Relaxed structures from a DFT study of Ti substituting for Si at the coincidence interface of C54 TiSi2(001) with Ta-terminated WC-type TaN(0001)

They can include metastable forms and reference structures, such as a clean host or a free molecule. Learned potentials proposed many of the starting structures, and made any amorphous part.

A slab (N57Si84Ta76Ti42), relaxed in r2SCAN with the first 59 atoms held:
259
Lattice="11.873 4.1324 0 2.3153 12.3972 0 0 0 34.83" pbc="T T F"
N 11.844 4.145 13.745
N 8.96 4.377 13.738
N 6.085 4.59 13.733
N 10.556 6.762 13.746
N 7.686 6.989 13.722
N 4.837 7.207 13.717
N 1.982 7.398 13.747
N 12.201 9.172 13.735
N 6.466 9.595 13.705
N 3.54 9.807 13.711
N 9.671 14.342 13.713
N 4.454 2.196 13.775
N 1.575 2.393 13.783
N 3.201 4.788 13.755
N 9.325 9.377 13.777
N 10.945 11.767 13.788
N 8.063 11.978 13.762
N 5.159 12.203 13.761
N 12.563 14.166 13.763
Ta 7.452 3.585 15.12
Ta 4.952 8.907 15.101
Ta 4.6 3.892 15.247
Ta 1.677 4.059 15.21
Ta 11.893 5.793 15.221
Ta 8.993 6.063 15.205
Ta 6.201 6.26 15.228
Ta 3.402 6.442 15.21
Ta 10.73 8.451 15.205
Ta 7.803 8.623 15.22
Ta 2.095 9.028 15.248
Ta 12.369 10.837 15.216
Ta 6.556 11.261 15.179
Ta 3.634 11.432 15.209
Ta 11.091 13.462 15.218
Ta 8.157 13.649 15.183
Ta 2.965 1.464 15.34
Ta 9.436 11.041 15.331
Ta 12.641 15.888 15.252
Si 10.111 5.504 17.448
Si 2.297 7.098 17.423
Si 11.968 9.564 17.449
Si 7.32 9.838 17.435
Si 5.025 10.939 17.399
Si 9.688 13.972 17.405
Si 5.088 2.686 17.46
Si 5.08 5.472 17.479
Si 7.348 7.04 17.46
Si 12.4 7.008 17.458
Ti 7.539 4.386 17.619
Ti 4.884 8.118 17.614
Si 2.646 9.87 17.597
Si 12.076 15.005 17.581
Ti 2.792 4.176 17.679
Ti 9.619 8.371 17.657
Ti 11.904 12.332 17.666
Ti 2.766 12.532 17.655
Ti 7.364 12.45 17.655
Si 2.771 1.491 17.88
Si 9.625 11.016 17.877
Ta 2.973 1.469 6.51
Ta 7.47 3.642 6.503
Ta 4.588 3.86 6.507
Ta 1.707 4.078 6.51
Ta 11.966 5.819 6.509
Ta 9.086 6.036 6.504
Ta 6.204 6.253 6.501
Ta 3.323 6.47 6.504
Ta 10.701 8.429 6.508
Ta 7.821 8.647 6.503
Ta 4.939 8.864 6.5
Ta 2.058 9.081 6.504
Ta 12.316 10.82 6.508
Ta 9.436 11.039 6.509
Ta 6.555 11.258 6.506
Ta 3.674 11.475 6.505
Ta 11.05 13.43 6.507
Ta 8.169 13.648 6.508
Ta 12.666 15.823 6.506
N 4.471 2.192 7.983
N 1.591 2.411 7.985
N 11.849 4.152 7.981
N 8.969 4.368 7.977
N 6.086 4.585 7.976
N 3.206 4.802 7.981
N 10.585 6.762 7.981
N 7.704 6.979 7.975
N 4.822 7.195 7.974
N 1.941 7.413 7.979
N 12.2 9.153 7.983
N 9.32 9.373 7.981
N 6.439 9.59 7.975
N 3.556 9.807 7.976
N 10.934 11.763 7.983
N 8.055 11.981 7.982
N 5.172 12.2 7.981
N 12.549 14.155 7.979
N 9.668 14.371 7.98
Ta 2.971 1.469 9.411
Ta 7.468 3.642 9.397
Ta 4.586 3.859 9.404
Ta 1.707 4.077 9.408
Ta 11.964 5.819 9.407
Ta 9.084 6.036 9.399
Ta 6.204 6.253 9.395
Ta 3.322 6.469 9.399
Ta 10.7 8.429 9.405
Ta 7.821 8.647 9.398
Ta 4.939 8.864 9.392
Ta 2.058 9.08 9.4
Ta 12.316 10.82 9.406
Ta 9.436 11.039 9.409
Ta 6.554 11.258 9.401
Ta 3.672 11.475 9.401
Ta 11.05 13.429 9.404
Ta 8.168 13.647 9.404
Ta 12.665 15.823 9.402
N 4.823 7.195 10.845
N 6.442 9.592 10.847
N 3.555 9.808 10.849
N 4.466 2.191 10.867
N 1.59 2.409 10.869
N 11.846 4.152 10.86
N 8.968 4.368 10.852
N 6.084 4.584 10.852
N 3.205 4.799 10.859
N 10.582 6.762 10.859
N 7.703 6.98 10.851
N 1.944 7.412 10.858
N 12.2 9.154 10.862
N 9.322 9.376 10.861
N 10.935 11.761 10.864
N 8.057 11.98 10.861
N 5.171 12.204 10.863
N 12.551 14.155 10.859
N 9.668 14.368 10.854
Ta 2.965 1.468 12.334
Ta 7.467 3.639 12.291
Ta 4.583 3.855 12.313
Ta 1.704 4.075 12.317
Ta 11.957 5.819 12.316
Ta 9.082 6.037 12.303
Ta 6.2 6.252 12.294
Ta 3.327 6.464 12.304
Ta 10.699 8.433 12.312
Ta 7.825 8.654 12.299
Ta 4.942 8.866 12.281
Ta 2.059 9.081 12.308
Ta 12.321 10.821 12.314
Ta 9.443 11.039 12.332
Ta 6.557 11.261 12.303
Ta 3.67 11.477 12.304
Ta 11.054 13.424 12.311
Ta 8.168 13.643 12.307
Ta 12.662 15.821 12.311
Ti 3.795 6.252 19.618
Ti 8.613 6.255 19.616
Si 8.682 3.507 19.705
Si 6.184 4.846 19.684
Si 10.969 4.835 19.718
Si 1.408 4.878 19.692
Si 10.997 7.624 19.674
Si 6.231 7.66 19.691
Si 3.727 8.993 19.706
Ti 6.156 10.38 19.7
Si 13.297 11.806 19.722
Ti 8.561 14.519 19.713
Ti 1.457 2.143 19.803
Si 3.912 3.473 19.777
Si 8.492 9.032 19.77
Ti 10.948 10.358 19.799
Si 3.854 11.778 19.796
Si 8.534 11.795 19.831
Si 6.189 13.102 19.833
Si 10.861 13.123 19.807
Ti 13.298 14.518 19.778
Si 3.792 4.879 21.83
Si 8.554 4.875 21.821
Ti 6.199 6.249 21.832
Si 3.845 7.627 21.825
Si 8.608 7.629 21.827
Si 1.451 0.721 21.901
Ti 3.858 2.122 21.915
Si 1.5 3.547 21.89
Si 6.27 3.529 21.857
Ti 10.976 6.247 21.855
Ti 1.425 6.258 21.861
Si 6.129 8.973 21.852
Si 10.902 8.955 21.888
Ti 3.793 10.363 21.886
Ti 8.542 10.379 21.914
Si 6.202 11.743 21.912
Si 10.948 11.778 21.903
Si 13.267 13.125 21.888
Si 8.512 13.151 21.917
Ti 10.923 14.54 21.89
Si 13.322 15.909 21.889
Si 0.302 1.436 24.025
Si 2.599 2.79 23.99
Si 7.356 2.798 23.992
Ti 5.008 4.184 23.98
Ti 9.765 4.185 23.988
Si 2.667 5.573 23.96
Si 7.422 5.565 23.968
Si 4.978 6.938 23.967
Si 9.731 6.928 23.957
Ti 2.635 8.317 23.988
Ti 7.391 8.319 23.979
Ti 12.136 8.317 24.019
Si 5.043 9.704 23.99
Si 9.801 9.711 23.988
Si 2.57 11.072 24.009
Si 12.099 11.068 24.028
Ti 4.978 12.447 24.02
Ti 9.737 12.453 24.023
Si 12.145 13.827 24.01
Si 7.337 11.067 24.05
Si 7.38 13.831 24.051
Si 2.631 1.464 26.134
Si 4.952 2.828 26.149
Ti 2.627 4.186 26.1
Si 5.044 5.593 26.103
Si 9.767 5.597 26.098
Si 2.634 6.906 26.098
Si 7.354 6.912 26.105
Ti 5.018 8.323 26.146
Ti 9.772 8.316 26.099
Si 2.655 9.698 26.123
Si 7.448 9.675 26.148
Si 4.994 11.045 26.134
Si 9.769 11.036 26.134
Si 9.724 13.854 26.136
Si 12.062 15.2 26.123
Ti 7.382 4.181 26.151
Si 12.077 6.934 26.163
Si 12.194 9.7 26.164
Ti 2.593 12.438 26.208
Ti 7.359 12.449 26.246
Ti 12.122 12.462 26.209
Si 6.074 4.872 28.225
Si 10.779 4.953 28.227
Si 1.622 7.552 28.226
Si 6.319 7.635 28.228
Ti 6.258 10.376 28.242
Ti 8.459 14.524 28.241
Ti 13.296 14.516 28.215
Ti 1.377 2.106 28.277
Si 8.691 3.461 28.272
Si 3.756 3.57 28.315
Si 1.523 4.802 28.318
Ti 8.534 6.224 28.265
Ti 3.864 6.278 28.266
Si 10.873 7.7 28.317
Si 8.644 8.93 28.315
Si 3.718 9.038 28.272
Ti 11.023 10.395 28.279
Si 8.754 11.634 28.275
Si 3.982 11.652 28.279
Si 10.734 13.245 28.283
Si 5.962 13.265 28.274

A slab (N57Si83Ta76Ti43, net moment 4.7 μB), relaxed in r2SCAN with the first 59 atoms held:
259
Lattice="11.873 4.1324 0 2.3153 12.3972 0 0 0 34.83" pbc="T T F"
N 11.844 4.145 13.745
N 8.96 4.377 13.738
N 6.085 4.59 13.733
N 10.556 6.762 13.746
N 7.686 6.989 13.722
N 4.837 7.207 13.717
N 1.982 7.398 13.747
N 12.201 9.172 13.735
N 6.466 9.595 13.705
N 3.54 9.807 13.711
N 9.671 14.342 13.713
N 4.454 2.196 13.775
N 1.575 2.393 13.783
N 3.201 4.788 13.755
N 9.325 9.377 13.777
N 10.945 11.767 13.788
N 8.063 11.978 13.762
N 5.159 12.203 13.761
N 12.563 14.166 13.763
Ta 7.452 3.585 15.12
Ta 4.952 8.907 15.101
Ta 4.6 3.892 15.247
Ta 1.677 4.059 15.21
Ta 11.893 5.793 15.221
Ta 8.993 6.063 15.205
Ta 6.201 6.26 15.228
Ta 3.402 6.442 15.21
Ta 10.73 8.451 15.205
Ta 7.803 8.623 15.22
Ta 2.095 9.028 15.248
Ta 12.369 10.837 15.216
Ta 6.556 11.261 15.179
Ta 3.634 11.432 15.209
Ta 11.091 13.462 15.218
Ta 8.157 13.649 15.183
Ta 2.965 1.464 15.34
Ta 9.436 11.041 15.331
Ta 12.641 15.888 15.252
Si 10.111 5.504 17.448
Si 2.297 7.098 17.423
Si 11.968 9.564 17.449
Si 7.32 9.838 17.435
Si 5.025 10.939 17.399
Si 9.688 13.972 17.405
Si 5.088 2.686 17.46
Si 5.08 5.472 17.479
Si 7.348 7.04 17.46
Si 12.4 7.008 17.458
Ti 7.539 4.386 17.619
Ti 4.884 8.118 17.614
Si 2.646 9.87 17.597
Si 12.076 15.005 17.581
Ti 2.792 4.176 17.679
Ti 9.619 8.371 17.657
Ti 11.904 12.332 17.666
Ti 2.766 12.532 17.655
Ti 7.364 12.45 17.655
Si 2.771 1.491 17.88
Si 9.625 11.016 17.877
Ti 2.172 10.746 4.4
Ta 2.974 1.471 6.507
Ta 7.467 3.642 6.5
Ta 4.588 3.86 6.497
Ta 1.704 4.077 6.508
Ta 11.966 5.821 6.489
Ta 9.085 6.037 6.501
Ta 6.205 6.257 6.499
Ta 3.323 6.469 6.501
Ta 10.703 8.427 6.502
Ta 7.82 8.645 6.497
Ta 4.941 8.864 6.481
Ta 2.056 9.056 6.528
Ta 12.314 10.818 6.505
Ta 9.435 11.041 6.502
Ta 6.557 11.259 6.503
Ta 3.696 11.486 6.529
Ta 11.049 13.428 6.487
Ta 8.172 13.646 6.506
Ta 12.645 15.836 6.529
N 4.471 2.195 7.979
N 1.592 2.413 7.979
N 11.849 4.157 7.979
N 8.95 4.381 7.987
N 6.085 4.583 7.973
N 3.208 4.801 7.977
N 10.584 6.763 7.974
N 7.704 6.981 7.973
N 4.824 7.194 7.968
N 1.94 7.39 7.99
N 12.198 9.152 7.981
N 9.32 9.373 7.976
N 6.441 9.59 7.968
N 3.56 9.805 7.974
N 10.933 11.761 7.976
N 8.057 11.98 7.979
N 5.193 12.211 7.992
N 12.545 14.153 7.977
N 9.666 14.371 7.974
Ta 2.973 1.471 9.412
Ta 7.466 3.643 9.397
Ta 4.586 3.859 9.402
Ta 1.706 4.076 9.407
Ta 11.964 5.818 9.404
Ta 9.082 6.038 9.4
Ta 6.203 6.254 9.394
Ta 3.323 6.467 9.4
Ta 10.7 8.428 9.403
Ta 7.821 8.648 9.396
Ta 4.939 8.865 9.388
Ta 2.058 9.079 9.406
Ta 12.315 10.818 9.407
Ta 9.437 11.039 9.407
Ta 6.557 11.258 9.402
Ta 3.674 11.476 9.408
Ta 11.051 13.429 9.401
Ta 8.169 13.648 9.404
Ta 12.663 15.823 9.408
N 4.823 7.195 10.845
N 6.442 9.592 10.845
N 3.555 9.807 10.85
N 4.466 2.192 10.866
N 1.589 2.408 10.868
N 11.846 4.153 10.861
N 8.967 4.369 10.853
N 6.084 4.584 10.851
N 3.205 4.799 10.859
N 10.582 6.762 10.858
N 7.703 6.981 10.851
N 1.944 7.411 10.859
N 12.199 9.153 10.862
N 9.322 9.376 10.859
N 10.935 11.762 10.864
N 8.058 11.98 10.861
N 5.172 12.205 10.865
N 12.55 14.154 10.86
N 9.669 14.368 10.854
Ta 2.966 1.468 12.335
Ta 7.466 3.639 12.29
Ta 4.583 3.855 12.313
Ta 1.704 4.075 12.316
Ta 11.957 5.82 12.315
Ta 9.081 6.037 12.303
Ta 6.2 6.252 12.294
Ta 3.327 6.464 12.304
Ta 10.699 8.433 12.312
Ta 7.825 8.654 12.298
Ta 4.942 8.866 12.279
Ta 2.059 9.081 12.308
Ta 12.321 10.82 12.314
Ta 9.443 11.039 12.331
Ta 6.558 11.261 12.303
Ta 3.67 11.477 12.305
Ta 11.054 13.424 12.31
Ta 8.168 13.643 12.307
Ta 12.662 15.821 12.312
Ti 3.791 6.25 19.623
Ti 8.613 6.257 19.618
Si 8.685 3.513 19.703
Si 6.184 4.849 19.687
Si 10.97 4.839 19.723
Si 1.403 4.871 19.694
Si 11 7.623 19.68
Si 6.228 7.66 19.699
Si 3.725 8.988 19.709
Ti 6.154 10.377 19.698
Si 13.293 11.804 19.723
Ti 8.564 14.52 19.711
Ti 1.46 2.143 19.803
Si 3.915 3.477 19.781
Si 8.487 9.024 19.773
Ti 10.945 10.354 19.797
Si 3.854 11.778 19.794
Si 8.53 11.792 19.83
Si 6.19 13.105 19.834
Si 10.864 13.121 19.8
Ti 13.298 14.518 19.778
Si 3.782 4.88 21.841
Si 8.552 4.879 21.827
Ti 6.195 6.247 21.84
Si 3.842 7.629 21.837
Si 8.609 7.624 21.84
Si 1.449 0.723 21.9
Ti 3.851 2.128 21.92
Si 1.505 3.542 21.9
Si 6.273 3.528 21.856
Ti 1.431 6.249 21.859
Ti 10.97 6.251 21.87
Si 6.12 8.973 21.857
Si 10.896 8.956 21.892
Ti 3.794 10.363 21.885
Ti 8.545 10.372 21.915
Si 6.198 11.74 21.904
Si 10.946 11.776 21.89
Si 13.274 13.12 21.884
Si 8.52 13.153 21.905
Ti 10.921 14.543 21.876
Si 13.325 15.908 21.89
Si 0.31 1.433 24.025
Si 2.603 2.8 24.034
Si 7.371 2.796 24.002
Ti 5.017 4.187 23.973
Ti 9.775 4.196 23.991
Si 2.661 5.568 24.003
Si 7.424 5.566 23.976
Si 4.968 6.931 23.971
Si 9.723 6.931 23.996
Ti 2.628 8.322 24.01
Ti 7.374 8.316 23.983
Ti 12.127 8.31 24.01
Si 5.029 9.728 24.023
Si 9.785 9.688 24.019
Si 2.583 11.078 24.017
Si 7.337 11.07 24.022
Si 12.096 11.058 23.98
Ti 9.742 12.449 24.011
Ti 4.981 12.456 24.009
Si 7.384 13.829 24.02
Si 12.143 13.847 23.981
Si 5.062 2.8 26.098
Si 9.809 5.55 26.134
Si 5.013 5.571 26.099
Si 2.556 6.925 26.126
Si 7.334 6.927 26.11
Si 12.125 6.94 26.133
Si 7.326 9.727 26.122
Si 12.112 9.724 26.117
Si 9.698 11.05 26.139
Si 4.931 11.078 26.147
Ti 12.117 12.446 26.1
Si 9.797 13.821 26.147
Si 12.112 15.181 26.115
Si 2.697 1.407 26.182
Ti 2.64 4.184 26.201
Ti 7.409 4.188 26.165
Ti 4.974 8.284 26.151
Ti 9.715 8.313 26.193
Si 2.679 9.732 26.183
Ti 2.625 12.454 26.196
Ti 7.377 12.465 26.175
Ti 1.466 2.164 28.243
Si 3.996 3.266 28.212
Si 8.731 3.46 28.22
Si 1.254 4.928 28.238
Si 6.021 4.916 28.226
Ti 3.75 6.204 28.218
Ti 8.571 6.262 28.216
Si 6.265 7.539 28.249
Si 11.052 7.568 28.24
Ti 6.051 10.382 28.241
Ti 8.606 14.527 28.238
Si 10.864 4.908 28.257
Si 1.457 7.668 28.26
Si 3.713 8.995 28.316
Si 8.331 9.117 28.259
Ti 10.897 10.366 28.276
Si 8.691 11.787 28.255
Si 5.96 13.042 28.292
Si 10.983 13.107 28.28
Ti 13.296 14.505 28.268
